Relaxed structures: Fm-3m PbTe(100) on Fm-3m CdO(100)

1 cell of PbTe(100) on 2 of CdO(100), with [01-1] along [001]; the film is strained by +2.3% and +2.3% in the plane and −0.2% along its normal. The learned potential PET-MAD placed the film on the substrate, for up to three pairs of terminations. DFT then relaxed up to 6 Å on each side of the interface, with the rest of the substrate held and the rest of the film rigid, and the same atoms of each slab alone.

The interface (20 Cd, 20 O, 7 Pb and 7 Te atoms), relaxed in r2SCAN+rVV10:
54
Lattice="3.3274 3.3274 0 -3.3274 3.3274 0 0 0 57.6" pbc="T T F"
O 0 3.326 7.015
Cd -1.663 4.989 7.023
Cd 1.664 4.989 7.023
O 0 6.654 7.015
Cd -0.003 3.325 9.346
Cd 3.325 3.325 9.346
O 1.66 1.662 9.359
O 1.66 4.989 9.359
O 0 0 11.687
Cd -1.664 1.664 11.687
Cd 1.664 1.664 11.687
O 0 3.327 11.687
Cd 0 0 14.04
O -1.664 1.664 14.04
O 1.664 1.664 14.04
Cd 0 3.327 14.04
O 0 0 16.393
Cd -1.664 1.664 16.393
Cd 1.664 1.664 16.393
O 0 3.327 16.393
Cd 0 0 18.745
O -1.664 1.664 18.745
O 1.664 1.664 18.745
Cd 0 3.327 18.745
O 0 0 21.098
Cd -1.664 1.664 21.098
Cd 1.664 1.664 21.098
O 0 3.327 21.098
Cd 0 0 23.451
O -1.664 1.664 23.451
O 1.664 1.664 23.451
Cd 0 3.327 23.451
O 0.018 0.019 25.797
Cd -1.663 1.665 25.805
Cd 1.679 1.679 25.758
O 0.001 3.328 25.785
O -1.615 5.039 28.009
Cd -0.011 3.316 28.096
Cd 0.026 0.028 28.151
O 1.654 4.984 28.253
Te 1.024 1.046 31.046
Pb 1.259 4.603 30.975
Pb 1 1.023 34.216
Te 1.026 4.377 34.186
Te 1.075 1.099 37.45
Pb 1.075 4.426 37.45
Pb 1.075 1.099 40.698
Te 1.075 4.426 40.698
Te 1.075 1.099 43.947
Pb 1.075 4.426 43.947
Te 1.076 4.413 47.269
Pb 1.086 1.096 47.367
Pb 1.073 4.443 50.316
Te 1.073 1.09 50.463

The strained slab of Fm-3m PbTe(100) alone (7 Pb and 7 Te atoms), relaxed in r2SCAN+rVV10:
14
Lattice="3.3274 3.3274 0 -3.3274 3.3274 0 0 0 33.6" pbc="T T F"
Te 1.055 1.095 7.045
Pb 1.202 4.584 7.172
Pb 1.106 1.14 10.156
Te 1.07 4.438 10.222
Te 1.107 1.156 13.542
Pb 1.107 4.484 13.542
Pb 1.107 1.156 16.791
Te 1.107 4.484 16.791
Te 1.107 1.156 20.039
Pb 1.107 4.484 20.039
Te 1.108 4.471 23.361
Pb 1.118 1.154 23.459
Pb 1.105 4.501 26.408
Te 1.106 1.147 26.555
